Relaxed point defects in Te6Mo3Hg (R3m)

Each is one defect in a periodic cell, named by the atoms that it adds and removes. Nearby atoms may have rearranged, and its site needn't be the most stable one. Unless it was free, the lattice is the bulk crystal's, which may come from another functional.

One Mo vacancy (Hg9Mo26Te54, charge +2), relaxed in r2SCAN+rVV10:
89
Lattice="-5.3049 -9.1884 0 5.3049 -9.1884 0 1.7683 1.0209 24.1414" pbc="T T T"
Te -0.003 -18.346 0.033
Te -1.772 -15.282 0.034
Te 1.766 -15.283 0.034
Te -3.54 -12.218 0.036
Te -0.003 -12.218 0.037
Te 3.534 -12.218 0.036
Te -1.772 -9.155 0.034
Te 1.766 -9.155 0.033
Te -0.003 -6.094 0.027
Mo -0.004 -14.255 1.831
Mo -1.772 -11.192 1.831
Mo 1.764 -11.191 1.831
Mo -3.542 -8.13 1.83
Mo -0.004 -8.127 1.828
Mo 3.534 -8.13 1.83
Mo -1.77 -5.068 1.829
Mo 1.762 -5.068 1.828
Mo -0.004 -2.003 1.832
Te 1.767 -15.282 3.623
Te -0.002 -12.219 3.625
Te 3.534 -12.22 3.624
Te -1.77 -9.155 3.624
Te 1.766 -9.156 3.624
Te 5.303 -9.156 3.625
Te -0.002 -6.094 3.624
Te 3.533 -6.094 3.623
Te 1.766 -3.032 3.624
Te 0 -14.282 7.109
Te -1.771 -11.218 7.11
Te 1.767 -11.219 7.106
Te -3.538 -8.154 7.11
Te -0.003 -8.156 7.108
Te 3.537 -8.157 7.107
Te -1.772 -5.093 7.11
Te 1.767 -5.094 7.114
Te -0.001 -2.029 7.109
Mo 1.769 -15.309 8.908
Mo 0.002 -12.245 8.905
Mo 3.535 -12.244 8.905
Mo -1.77 -9.182 8.906
Mo 1.769 -9.185 8.902
Mo 5.307 -9.182 8.906
Mo -0.007 -6.124 8.907
Mo 3.544 -6.126 8.906
Mo 1.768 -3.053 8.908
Te 0.002 -14.278 10.705
Te -1.766 -11.219 10.702
Te 1.766 -11.217 10.703
Te -3.538 -8.157 10.706
Te 0 -8.163 10.702
Te 3.535 -8.164 10.702
Te -1.773 -5.089 10.705
Te 1.768 -5.099 10.684
Te -0.007 -2.03 10.703
Te 0.061 -6.152 14.11
Te 3.498 -6.153 14.11
Te 1.781 -3.182 14.109
Te 1.777 -15.305 14.296
Te -1.758 -9.232 14.253
Te 5.306 -9.235 14.259
Te 0.002 -12.263 14.487
Te 3.566 -12.273 14.481
Te 1.773 -9.303 14.516
Mo -2.009 -11.275 16.047
Mo -3.527 -8.212 16.048
Mo -0.094 -8.019 16.048
Mo 3.635 -8.015 16.05
Mo 0.264 -2.095 16.049
Mo -0.167 -14.481 16.054
Mo -1.581 -5.302 16.054
Mo 1.78 -5.163 16.051
Te 0.009 -12.259 17.611
Te 3.556 -12.269 17.613
Te 1.772 -9.295 17.589
Te 1.778 -15.308 17.802
Te -1.76 -9.236 17.844
Te 5.31 -9.238 17.837
Te 0.061 -6.165 17.99
Te 3.502 -6.163 17.993
Te 1.784 -3.179 17.983
Hg 1.767 -13.214 20.931
Hg -1.848 -7.188 20.939
Hg 5.385 -7.17 20.946
Hg -0.183 -3.96 20.928
Hg 3.706 -3.925 20.941
Hg 1.751 -1.157 20.923
Hg 0.032 -10.243 20.958
Hg 3.499 -10.234 20.951
Hg 1.752 -7.409 20.96

One Mo vacancy (Hg9Mo26Te54, charge -2, atomic moments summing to 1.8 μB), relaxed in r2SCAN+rVV10:
89
Lattice="-5.3049 -9.1884 0 5.3049 -9.1884 0 1.7683 1.0209 24.1414" pbc="T T T"
Te -0.005 -18.348 0.015
Te -1.774 -15.285 0.008
Te 1.764 -15.283 0.01
Te -3.543 -12.216 0.015
Te -0.005 -12.218 0.013
Te 3.532 -12.219 0.013
Te -1.776 -9.159 0.012
Te 1.765 -9.16 0.01
Mo -0.007 -14.256 1.814
Mo -1.774 -11.195 1.819
Mo 1.762 -11.196 1.818
Mo -3.542 -8.132 1.815
Mo -0.007 -8.13 1.812
Mo 3.528 -8.132 1.814
Mo -1.769 -5.072 1.811
Mo 1.757 -5.072 1.809
Mo -0.007 -2.007 1.82
Te 1.765 -15.282 3.608
Te -0.005 -12.223 3.613
Te 3.531 -12.225 3.613
Te -1.772 -9.157 3.612
Te 1.762 -9.157 3.611
Te 5.3 -9.156 3.613
Te -0.003 -6.097 3.611
Te 3.529 -6.094 3.608
Te 1.764 -3.037 3.612
Te 0.006 -14.288 7.167
Te -1.759 -11.225 7.167
Te 1.78 -11.23 7.169
Te -3.53 -8.159 7.169
Te 0.005 -8.164 7.166
Te 3.544 -8.163 7.167
Te -1.761 -5.099 7.17
Te 1.776 -5.101 7.173
Te 0.008 -2.036 7.167
Mo 1.773 -15.309 8.962
Mo 0.008 -12.255 8.962
Mo 3.554 -12.254 8.967
Mo -1.763 -9.188 8.962
Mo 1.775 -9.192 8.957
Mo 5.314 -9.189 8.962
Mo 0.002 -6.132 8.964
Mo 3.551 -6.129 8.965
Mo 1.777 -3.057 8.96
Te 0.006 -14.285 10.776
Te -1.758 -11.226 10.765
Te 1.778 -11.228 10.765
Te -3.533 -8.158 10.769
Te 0.006 -8.174 10.763
Te 3.538 -8.172 10.764
Te -1.765 -5.101 10.777
Te 1.773 -5.103 10.753
Te 0.012 -2.036 10.773
Te 0.065 -6.194 14.149
Te 3.514 -6.155 14.132
Te 3.674 -12.288 14.201
Te -1.797 -9.204 14.206
Te 1.834 -3.152 14.165
Te 1.766 -15.25 14.316
Te 5.297 -9.23 14.25
Te 0.004 -12.208 14.362
Te 1.764 -9.437 14.475
Mo -0.185 -14.325 16.035
Mo -1.891 -11.204 16.039
Mo -3.531 -8.207 16.021
Mo -0.106 -8.138 16.03
Mo 3.572 -8.074 16.019
Mo -1.569 -5.163 16.007
Mo 1.803 -5.194 16.018
Mo 0.173 -2.14 15.998
Te 1.751 -9.422 17.577
Te 1.777 -15.251 17.721
Te 3.574 -12.248 17.683
Te -0.072 -12.23 17.788
Te -1.805 -9.197 17.85
Te 5.292 -9.248 17.772
Te 0.055 -6.183 17.885
Te 3.503 -6.172 17.922
Te 1.791 -3.157 17.86
Hg -0.132 -3.931 20.834
Hg 1.753 -13.209 20.853
Hg -0.002 -10.258 20.927
Hg 3.509 -10.23 20.88
Hg 1.729 -7.4 20.894
Hg 5.338 -7.195 20.918
Hg -1.784 -7.09 20.934
Hg 3.616 -3.962 20.93
Hg 1.744 -1.078 20.947
Te 1.762 -5.076 24.135

One Mo vacancy (Hg9Mo26Te54, charge -4), relaxed in r2SCAN+rVV10:
89
Lattice="-5.3049 -9.1884 0 5.3049 -9.1884 0 1.7683 1.0209 24.1414" pbc="T T T"
Te -1.771 -15.297 0.015
Te 1.762 -15.304 0.015
Te -0.012 -12.231 0.024
Te 3.533 -12.227 0.024
Te -1.773 -9.172 0.01
Te 1.758 -9.171 0.014
Te 5.296 -9.177 0.026
Te -0.011 -6.112 0.01
Te 1.759 -3.05 0.009
Mo -0.004 -14.27 1.823
Mo -1.79 -11.208 1.825
Mo 1.756 -11.199 1.826
Mo -0.006 -8.153 1.822
Mo -3.527 -8.15 1.824
Mo 3.513 -8.137 1.823
Mo -1.777 -5.084 1.822
Mo 1.765 -5.085 1.821
Mo 0.013 -2.038 1.829
Te 1.764 -15.301 3.622
Te -0.012 -12.231 3.62
Te 3.53 -12.23 3.623
Te -1.771 -9.169 3.632
Te 1.758 -9.167 3.629
Te 5.296 -9.171 3.618
Te -0.009 -6.111 3.621
Te 3.532 -6.106 3.625
Te 1.764 -3.054 3.633
Te 0.003 -14.293 7.16
Te -1.765 -11.229 7.165
Te 1.779 -11.234 7.175
Te -3.532 -8.163 7.168
Te 0 -8.167 7.155
Te 3.543 -8.172 7.165
Te -1.764 -5.107 7.165
Te 1.777 -5.108 7.174
Te 0.005 -2.038 7.155
Mo 1.762 -15.308 8.959
Mo -0.004 -12.268 8.962
Mo 3.568 -12.261 8.965
Mo -1.762 -9.188 8.961
Mo 1.761 -9.185 8.955
Mo 5.317 -9.203 8.962
Mo -0.007 -6.142 8.962
Mo 3.56 -6.136 8.965
Mo 1.76 -3.05 8.957
Te 1.772 -5.105 10.744
Te 0.005 -14.29 10.781
Te -1.769 -11.228 10.763
Te 1.777 -11.232 10.752
Te -3.532 -8.159 10.774
Te 0.001 -8.176 10.771
Te 3.538 -8.183 10.762
Te -1.768 -5.109 10.775
Te 0.01 -2.04 10.784
Te 0.063 -6.169 14.137
Te 3.499 -6.151 14.1
Te 3.641 -12.255 14.234
Te -1.81 -9.179 14.2
Te 5.302 -9.219 14.244
Te 1.828 -3.138 14.153
Te 1.777 -15.208 14.302
Te -0.009 -12.2 14.328
Te 1.762 -9.424 14.478
Mo -0.205 -14.337 16.013
Mo -1.894 -11.196 16.021
Mo -3.541 -8.153 16.005
Mo -0.095 -8.108 16.011
Mo 3.577 -8.039 16.009
Mo 1.804 -5.178 16.012
Mo -1.562 -5.142 16.01
Mo 0.164 -2.126 15.992
Te 1.766 -9.406 17.576
Te 1.78 -15.217 17.713
Te 3.621 -12.25 17.745
Te -0.046 -12.214 17.729
Te -1.813 -9.171 17.819
Te 5.305 -9.231 17.752
Te 1.796 -3.136 17.849
Te 0.064 -6.178 17.884
Te 3.5 -6.159 17.923
Hg 1.764 -13.223 20.838
Hg 0.014 -10.219 20.893
Hg 3.517 -10.236 20.875
Hg 1.763 -7.207 20.934
Hg 5.319 -7.159 20.922
Hg -1.786 -7.129 20.933
Hg -0.08 -4.062 20.89
Hg 3.603 -4.045 20.916
Hg 1.75 -1.063 20.936

One Mo vacancy (Hg9Mo26Te54, charge +1, atomic moments summing to 0.9 μB), loosely relaxed in r2SCAN+rVV10:
89
Lattice="-5.3049 -9.1884 0 5.3049 -9.1884 0 1.7683 1.0209 24.1414" pbc="T T T"
Te -0.001 -18.337 0.006
Te -1.77 -15.272 0.002
Te 1.768 -15.273 0.002
Te -3.537 -12.206 0.009
Te -0.001 -12.207 0.006
Te 3.536 -12.206 0.008
Te -1.771 -9.146 0.008
Te 1.768 -9.145 0.005
Mo -0.003 -14.245 1.798
Mo -1.77 -11.183 1.803
Mo 1.763 -11.183 1.802
Mo -3.542 -8.12 1.8
Mo -0.003 -8.115 1.797
Mo 3.535 -8.12 1.799
Mo -1.768 -5.06 1.796
Mo 1.761 -5.06 1.796
Mo -0.003 -1.993 1.804
Te 1.767 -15.271 3.595
Te -0.001 -12.211 3.6
Te 3.534 -12.212 3.597
Te -1.769 -9.145 3.597
Te 1.766 -9.145 3.597
Te 5.303 -9.145 3.6
Te -0.002 -6.084 3.596
Te 3.533 -6.083 3.595
Te 1.766 -3.024 3.598
Te 0.001 -14.285 7.137
Te -1.769 -11.221 7.136
Te 1.768 -11.224 7.133
Te -3.537 -8.156 7.137
Te -0.003 -8.16 7.135
Te 3.539 -8.159 7.134
Te -1.77 -5.096 7.138
Te 1.768 -5.099 7.14
Te 0 -2.033 7.136
Mo 1.769 -15.311 8.939
Mo 0.002 -12.247 8.934
Mo 3.537 -12.248 8.936
Mo -1.77 -9.185 8.936
Mo 1.769 -9.189 8.928
Mo 5.309 -9.185 8.935
Mo -0.005 -6.127 8.936
Mo 3.544 -6.127 8.936
Mo 1.769 -3.056 8.935
Te 0.003 -14.28 10.734
Te -1.766 -11.221 10.731
Te 1.767 -11.219 10.732
Te -3.538 -8.158 10.736
Te 0.001 -8.169 10.728
Te 3.534 -8.169 10.728
Te -1.772 -5.093 10.736
Te 1.769 -5.1 10.712
Te -0.003 -2.033 10.732
Te 0.066 -6.169 14.103
Te 3.492 -6.168 14.099
Te 1.778 -3.198 14.138
Te 1.777 -15.286 14.325
Te -1.773 -9.229 14.259
Te 5.313 -9.234 14.264
Te 3.565 -12.287 14.449
Te 0.002 -12.28 14.47
Te 1.773 -9.318 14.55
Mo -1.979 -11.28 16.047
Mo 0.224 -2.102 16.048
Mo -0.214 -14.476 16.061
Mo -3.535 -8.212 16.054
Mo -0.109 -8.015 16.056
Mo 3.648 -8.004 16.057
Mo -1.542 -5.28 16.059
Mo 1.78 -5.198 16.055
Te 0.015 -12.264 17.619
Te 3.546 -12.27 17.632
Te 1.772 -9.312 17.566
Te 1.78 -15.285 17.78
Te -1.776 -9.239 17.842
Te 5.318 -9.246 17.837
Te 0.065 -6.175 18.011
Te 3.492 -6.176 18.022
Te 1.78 -3.194 17.952
Hg 1.765 -13.224 20.912
Hg -0.244 -3.881 20.9
Hg 3.769 -3.833 20.914
Hg 1.747 -1.184 20.927
Hg 0.027 -10.217 20.953
Hg 3.513 -10.213 20.951
Hg 1.743 -7.535 20.957
Hg -1.85 -7.26 20.956
Hg 5.398 -7.215 20.963
Te 1.767 -5.063 24.131

One Mo vacancy (Hg9Mo26Te54, charge -1, atomic moments summing to 2.4 μB), relaxed in r2SCAN+rVV10:
89
Lattice="-5.3049 -9.1884 0 5.3049 -9.1884 0 1.7683 1.0209 24.1414" pbc="T T T"
Te -0.004 -18.346 0.017
Te -1.773 -15.282 0.013
Te 1.764 -15.28 0.016
Te -3.542 -12.216 0.021
Te -0.005 -12.217 0.018
Te 3.532 -12.216 0.02
Te -1.775 -9.158 0.018
Te 1.764 -9.158 0.016
Te -0.005 -6.095 0.004
Mo -0.007 -14.255 1.816
Mo -1.773 -11.194 1.821
Mo 1.762 -11.194 1.82
Mo -3.542 -8.13 1.817
Mo -0.006 -8.128 1.815
Mo 3.531 -8.13 1.816
Mo -1.77 -5.069 1.814
Mo 1.76 -5.07 1.813
Mo -0.006 -2.003 1.821
Te 1.766 -15.28 3.611
Te -0.004 -12.221 3.616
Te 3.533 -12.221 3.614
Te -1.771 -9.155 3.613
Te 1.765 -9.155 3.613
Te 5.302 -9.154 3.615
Te -0.003 -6.094 3.613
Te 3.531 -6.093 3.611
Te 1.765 -3.034 3.614
Te 0.004 -14.288 7.154
Te -1.764 -11.226 7.154
Te 1.773 -11.23 7.152
Te -3.533 -8.162 7.155
Te 0.002 -8.164 7.152
Te 3.542 -8.164 7.153
Te -1.764 -5.1 7.155
Te 1.772 -5.103 7.157
Te 0.004 -2.038 7.153
Mo 1.772 -15.314 8.949
Mo 0.005 -12.253 8.95
Mo -1.766 -9.189 8.949
Mo 1.773 -9.193 8.942
Mo 5.311 -9.191 8.949
Mo 1.773 -3.062 8.947
Mo 3.543 -12.254 8.95
Mo 0 -6.131 8.95
Mo 3.546 -6.13 8.95
Te -1.766 -11.227 10.748
Te 1.772 -11.226 10.75
Te 0.005 -8.173 10.747
Te 3.536 -8.173 10.748
Te 1.771 -5.104 10.737
Te 0.005 -14.288 10.754
Te -3.535 -8.162 10.752
Te -1.769 -5.101 10.754
Te 0.003 -2.04 10.751
Te 0.055 -6.163 14.127
Te 3.503 -6.152 14.113
Te -1.783 -9.213 14.21
Te 5.313 -9.228 14.233
Te 1.793 -3.163 14.17
Te 1.772 -15.271 14.327
Te 3.573 -12.259 14.337
Te -0.002 -12.237 14.347
Te 1.772 -9.342 14.51
Mo -0.197 -14.357 16.031
Mo -1.9 -11.239 16.022
Mo -3.529 -8.231 16.025
Mo -0.121 -8.071 16.028
Mo 3.639 -8.043 16.026
Mo -1.56 -5.183 16.029
Mo 1.787 -5.202 16.026
Mo 0.166 -2.104 16.019
Te 1.772 -9.344 17.543
Te 1.772 -15.276 17.723
Te 3.57 -12.254 17.701
Te 0 -12.232 17.695
Te -1.784 -9.219 17.838
Te 5.313 -9.235 17.807
Te 0.056 -6.169 17.929
Te 3.5 -6.162 17.945
Te 1.791 -3.163 17.865
Hg 1.753 -13.227 20.878
Hg 0.004 -10.283 20.927
Hg 3.513 -10.253 20.91
Hg 1.732 -7.452 20.906
Hg 5.341 -7.225 20.94
Hg -1.794 -7.107 20.948
Hg -0.098 -3.958 20.904
Hg 3.62 -3.951 20.929
Hg 1.757 -1.084 20.951

One Mo vacancy (Hg9Mo26Te54, charge -3, atomic moments summing to 0.9 μB), relaxed in r2SCAN+rVV10:
89
Lattice="-5.3049 -9.1884 0 5.3049 -9.1884 0 1.7683 1.0209 24.1414" pbc="T T T"
Te -0.004 -18.352 0.009
Te -1.776 -15.287 0.009
Te 1.767 -15.282 0.007
Te -3.545 -12.215 0.009
Te -0.007 -12.218 0.011
Te 3.532 -12.217 0.009
Te -1.779 -9.161 0.007
Te 1.763 -9.16 0.009
Mo -0.007 -14.254 1.812
Mo -1.778 -11.195 1.818
Mo 1.759 -11.196 1.818
Mo -3.541 -8.133 1.813
Mo -0.011 -8.13 1.809
Mo 3.527 -8.137 1.813
Mo -1.766 -5.073 1.809
Mo 1.751 -5.069 1.808
Mo -0.006 -2.01 1.821
Te 1.766 -15.281 3.606
Te -0.008 -12.222 3.612
Te 3.529 -12.225 3.613
Te -1.774 -9.156 3.612
Te 1.759 -9.155 3.611
Te 5.3 -9.157 3.614
Te -0.005 -6.099 3.612
Te 3.527 -6.095 3.603
Te 1.762 -3.036 3.615
Te 0.004 -14.289 7.171
Te -1.764 -11.224 7.173
Te 1.777 -11.233 7.174
Te -3.532 -8.16 7.173
Te 0.003 -8.166 7.167
Te 3.542 -8.165 7.171
Te -1.762 -5.101 7.177
Te 1.776 -5.103 7.178
Te 0.005 -2.035 7.166
Mo 1.768 -15.311 8.967
Mo 0 -12.259 8.968
Mo 3.558 -12.253 8.972
Mo -1.765 -9.185 8.967
Mo 1.77 -9.192 8.96
Mo 5.315 -9.193 8.967
Mo 0.001 -6.136 8.969
Mo 3.553 -6.131 8.971
Mo 1.766 -3.054 8.964
Te 0.005 -14.286 10.785
Te -1.769 -11.225 10.774
Te 1.774 -11.231 10.767
Te -3.535 -8.16 10.783
Te 0.004 -8.177 10.772
Te 3.537 -8.178 10.769
Te -1.765 -5.101 10.782
Te 1.771 -5.103 10.757
Te 0.008 -2.036 10.787
Te 0.063 -6.181 14.143
Te 3.502 -6.163 14.104
Te -1.8 -9.2 14.206
Te 1.814 -3.159 14.157
Te 1.775 -15.24 14.321
Te 3.626 -12.272 14.255
Te -0.019 -12.229 14.318
Te 5.298 -9.238 14.255
Te 1.761 -9.435 14.48
Mo -0.211 -14.354 16.023
Mo -1.892 -11.223 16.016
Mo -3.534 -8.196 16.016
Mo -0.094 -8.116 16.02
Mo 3.574 -8.049 16.016
Mo -1.556 -5.161 16.022
Mo 1.81 -5.207 16.019
Mo 0.167 -2.149 16.009
Te 1.762 -9.432 17.56
Te 1.775 -15.247 17.715
Te -0.029 -12.231 17.721
Te 3.619 -12.271 17.757
Te -1.804 -9.203 17.824
Te 5.297 -9.245 17.765
Te 0.068 -6.192 17.898
Te 3.5 -6.176 17.939
Te 1.807 -3.161 17.859
Hg 1.751 -13.197 20.83
Hg 0.017 -10.243 20.892
Hg 3.516 -10.225 20.874
Hg 1.745 -7.343 20.923
Hg 5.331 -7.195 20.918
Hg -1.784 -7.08 20.93
Hg -0.119 -3.965 20.865
Hg 3.644 -3.937 20.907
Hg 1.748 -1.067 20.936
Te 1.761 -5.078 24.128

One Te vacancy (Hg9Mo27Te53, charge +2), relaxed in r2SCAN+rVV10:
89
Lattice="-5.3049 -9.1884 0 5.3049 -9.1884 0 1.7683 1.0209 24.1414" pbc="T T T"
Te 1.764 -15.295 0.103
Te -0.005 -12.233 0.106
Te 3.533 -12.232 0.104
Te -1.773 -9.17 0.1
Te 1.764 -9.171 0.106
Te 5.301 -9.172 0.106
Te -0.003 -6.106 0.103
Te 3.532 -6.109 0.105
Te 1.766 -3.045 0.107
Mo -0.007 -14.269 1.906
Mo -1.773 -11.204 1.907
Mo 1.763 -11.207 1.907
Mo -3.542 -8.143 1.904
Mo -0.008 -8.142 1.904
Mo 3.532 -8.143 1.907
Mo -1.774 -5.079 1.905
Mo 1.763 -5.081 1.907
Mo -0.006 -2.018 1.907
Te 1.764 -15.295 3.694
Te -0.005 -12.233 3.696
Te 3.532 -12.233 3.696
Te -1.773 -9.169 3.695
Te 1.762 -9.17 3.695
Te 5.302 -9.17 3.696
Te -0.005 -6.107 3.695
Te 3.533 -6.108 3.698
Te 1.765 -3.044 3.696
Te 0.002 -14.283 7.167
Te -1.767 -11.221 7.165
Te 1.769 -11.222 7.165
Te -3.534 -8.156 7.161
Te 0.001 -8.159 7.162
Te 3.537 -8.156 7.16
Te -1.769 -5.093 7.162
Te 1.772 -5.093 7.161
Te 0.001 -2.034 7.163
Mo 1.771 -15.311 8.962
Mo 0 -12.245 8.964
Mo 3.538 -12.246 8.963
Mo -1.77 -9.184 8.961
Mo 1.771 -9.185 8.96
Mo 5.305 -9.183 8.953
Mo 0.001 -6.119 8.953
Mo 3.536 -6.122 8.962
Mo 1.768 -3.058 8.962
Te -0.003 -14.282 10.746
Te -1.773 -11.218 10.747
Te 1.764 -11.219 10.747
Te -3.546 -8.161 10.744
Te -0.004 -8.151 10.739
Te 3.539 -8.161 10.743
Te -1.766 -5.096 10.743
Te 1.76 -5.096 10.742
Te -0.004 -2.024 10.746
Te 1.794 -15.348 14.088
Te 3.568 -12.291 14.107
Te -1.748 -9.19 14.088
Te 1.762 -9.192 14.084
Te 3.528 -6.155 14.081
Te 1.752 -3.105 14.107
Te 0.007 -12.269 14.211
Te 5.313 -9.216 14.193
Te 0.008 -6.152 14.242
Mo 0.004 -14.44 15.901
Mo -1.874 -11.179 15.908
Mo 1.883 -11.178 15.907
Mo -3.487 -8.171 15.857
Mo 3.495 -8.166 15.851
Mo 0.007 -2.092 15.879
Mo 0.008 -8.276 15.953
Mo -1.834 -5.096 15.957
Mo 1.85 -5.097 15.955
Te 0.006 -12.278 17.617
Te 1.734 -15.412 17.746
Te 3.584 -12.22 17.746
Te 0.009 -6.157 17.694
Te 3.587 -6.227 17.749
Te 1.734 -3.034 17.746
Te -1.841 -9.211 17.757
Te 1.86 -9.212 17.755
Hg 0.009 -10.254 20.921
Hg 1.79 -7.154 20.946
Hg -1.779 -7.141 20.946
Hg 0.004 -4.108 20.926
Hg 3.587 -4.093 20.948
Hg 1.74 -13.294 20.965
Hg 3.541 -10.257 20.986
Hg 5.315 -7.273 20.967
Hg 1.783 -1.096 20.996

One Te vacancy (Hg9Mo27Te53, charge +1, atomic moments summing to 0.8 μB), relaxed in r2SCAN+rVV10:
89
Lattice="-5.3049 -9.1884 0 5.3049 -9.1884 0 1.7683 1.0209 24.1414" pbc="T T T"
Te -1.78 -9.161 0.049
Te 1.756 -15.285 0.052
Te -0.012 -12.223 0.057
Te 3.525 -12.222 0.052
Te 1.758 -9.162 0.054
Te 5.293 -9.163 0.053
Te -0.01 -6.096 0.052
Te 3.524 -6.101 0.052
Te 1.758 -3.035 0.058
Mo -3.549 -8.135 1.847
Mo -0.013 -8.134 1.847
Mo -1.78 -5.071 1.849
Mo -0.014 -14.262 1.85
Mo -1.781 -11.195 1.852
Mo 1.756 -11.198 1.851
Mo 3.524 -8.135 1.851
Mo 1.757 -5.073 1.851
Mo -0.013 -2.01 1.851
Te 1.758 -15.288 3.645
Te -0.011 -12.226 3.647
Te 3.526 -12.226 3.648
Te -1.779 -9.16 3.646
Te 1.757 -9.162 3.646
Te 5.295 -9.162 3.646
Te -0.011 -6.1 3.645
Te 3.526 -6.101 3.648
Te 1.758 -3.037 3.647
Te 0.004 -14.288 7.169
Te -1.765 -11.225 7.167
Te 1.772 -11.225 7.167
Te -3.532 -8.161 7.165
Te 0.003 -8.164 7.165
Te 3.539 -8.161 7.165
Te -1.766 -5.098 7.165
Te 1.773 -5.098 7.165
Te 0.004 -2.037 7.165
Mo 1.774 -15.315 8.967
Mo 0.004 -12.251 8.967
Mo 3.542 -12.252 8.967
Mo -1.766 -9.19 8.966
Mo 1.773 -9.19 8.966
Mo 5.309 -9.188 8.961
Mo 0.004 -6.125 8.96
Mo 3.539 -6.127 8.967
Mo 1.772 -3.063 8.967
Te 0.001 -8.158 10.749
Te 0.002 -14.288 10.754
Te -1.767 -11.226 10.755
Te 1.77 -11.227 10.755
Te -3.539 -8.166 10.752
Te 3.541 -8.166 10.752
Te -1.763 -5.102 10.752
Te 1.765 -5.102 10.752
Te 0.002 -2.033 10.753
Te 1.794 -15.354 14.144
Te -1.751 -9.191 14.142
Te 1.768 -9.192 14.136
Te 3.53 -6.16 14.137
Te 0.009 -12.271 14.245
Te 3.576 -12.287 14.164
Te 5.315 -9.216 14.196
Te 1.751 -3.102 14.164
Te 0.01 -6.151 14.272
Mo -3.512 -8.192 15.911
Mo 3.525 -8.186 15.905
Mo 0.012 -2.056 15.932
Mo 0.006 -14.427 15.955
Mo -1.855 -11.189 15.962
Mo 1.871 -11.187 15.96
Mo 0.01 -8.258 16.002
Mo -1.818 -5.105 16.008
Mo 1.838 -5.107 16.007
Te 0.011 -12.281 17.677
Te 1.735 -15.42 17.786
Te 3.589 -12.215 17.782
Te -1.84 -9.211 17.796
Te 1.864 -9.212 17.796
Te 0.01 -6.157 17.754
Te 3.591 -6.232 17.79
Te 1.737 -3.029 17.786
Hg 0.014 -10.265 20.943
Hg 5.31 -7.329 20.94
Hg 0.008 -4.131 20.94
Hg 1.738 -13.296 20.971
Hg 3.532 -10.278 20.979
Hg -1.769 -7.127 20.955
Hg 1.792 -7.134 20.961
Hg 3.592 -4.065 20.961
Hg 1.792 -1.101 20.98

One Te vacancy (Hg9Mo27Te53, charge -1, atomic moments summing to 0.9 μB), relaxed in r2SCAN+rVV10:
89
Lattice="-5.3049 -9.1884 0 5.3049 -9.1884 0 1.7683 1.0209 24.1414" pbc="T T T"
Te -1.773 -15.296 0.024
Te 1.762 -15.29 0.025
Te -3.541 -12.229 0.027
Te -0.005 -12.23 0.025
Te 3.532 -12.226 0.025
Te -1.773 -9.167 0.025
Te 1.766 -9.169 0.024
Te 5.297 -9.169 0.024
Te -0.004 -6.101 0.024
Mo -0.007 -14.267 1.825
Mo -1.774 -11.204 1.826
Mo 1.76 -11.204 1.826
Mo -3.545 -8.14 1.823
Mo -0.004 -8.14 1.822
Mo 3.53 -8.143 1.827
Mo -1.774 -5.077 1.824
Mo 1.763 -5.079 1.825
Mo -0.005 -2.015 1.826
Te 1.764 -15.292 3.619
Te -0.005 -12.231 3.622
Te 3.532 -12.23 3.62
Te -1.773 -9.165 3.618
Te 1.762 -9.167 3.621
Te 5.302 -9.167 3.621
Te -0.005 -6.104 3.619
Te 3.532 -6.105 3.621
Te 1.765 -3.042 3.621
Te 0 -14.293 7.138
Te -1.769 -11.229 7.133
Te 1.767 -11.229 7.135
Te -3.539 -8.166 7.136
Te -0.001 -8.165 7.139
Te 3.536 -8.166 7.134
Te -1.77 -5.103 7.132
Te 1.766 -5.103 7.135
Te -0.001 -2.039 7.138
Mo 1.774 -15.317 8.93
Mo -0.001 -12.253 8.93
Mo 3.534 -12.259 8.93
Mo -1.77 -9.196 8.93
Mo 1.772 -9.193 8.931
Mo 5.303 -9.189 8.933
Mo -0.003 -6.124 8.931
Mo 3.534 -6.131 8.93
Mo 1.773 -3.067 8.929
Te -0.001 -14.294 10.729
Te -1.769 -11.232 10.732
Te 1.767 -11.232 10.732
Te -3.535 -8.166 10.729
Te -0.002 -8.165 10.726
Te 3.533 -8.166 10.732
Te -1.771 -5.103 10.737
Te 1.766 -5.103 10.731
Te -0.001 -2.045 10.727
Te 5.298 -9.185 14.125
Te 0.017 -12.287 14.25
Te -1.748 -9.204 14.224
Te 1.749 -9.202 14.219
Te 3.529 -6.148 14.242
Te 1.787 -15.373 14.268
Te 3.592 -12.258 14.28
Te 0.004 -6.143 14.276
Te 1.746 -3.074 14.26
Mo 0.003 -14.333 16.045
Mo -1.767 -11.236 16.028
Mo 1.785 -11.228 16.035
Mo -3.565 -8.319 15.968
Mo 3.554 -8.25 15.951
Mo 0.047 -1.89 16.003
Mo -0.001 -8.194 16.059
Mo -1.751 -5.131 16.06
Mo 1.767 -5.121 16.06
Te 1.741 -15.454 17.797
Te 0.013 -12.287 17.813
Te 3.606 -12.183 17.803
Te -1.836 -9.24 17.847
Te 1.852 -9.217 17.833
Te 3.576 -6.242 17.808
Te 1.746 -2.999 17.824
Te 0.006 -6.149 17.857
Hg 3.533 -10.25 20.943
Hg 5.313 -7.211 20.916
Hg 1.758 -13.303 20.951
Hg 0.013 -10.184 20.954
Hg 1.796 -7.151 20.981
Hg -1.794 -7.149 20.977
Hg -0.002 -4.096 20.96
Hg 3.568 -4.091 20.96
Hg 1.782 -1.082 20.964
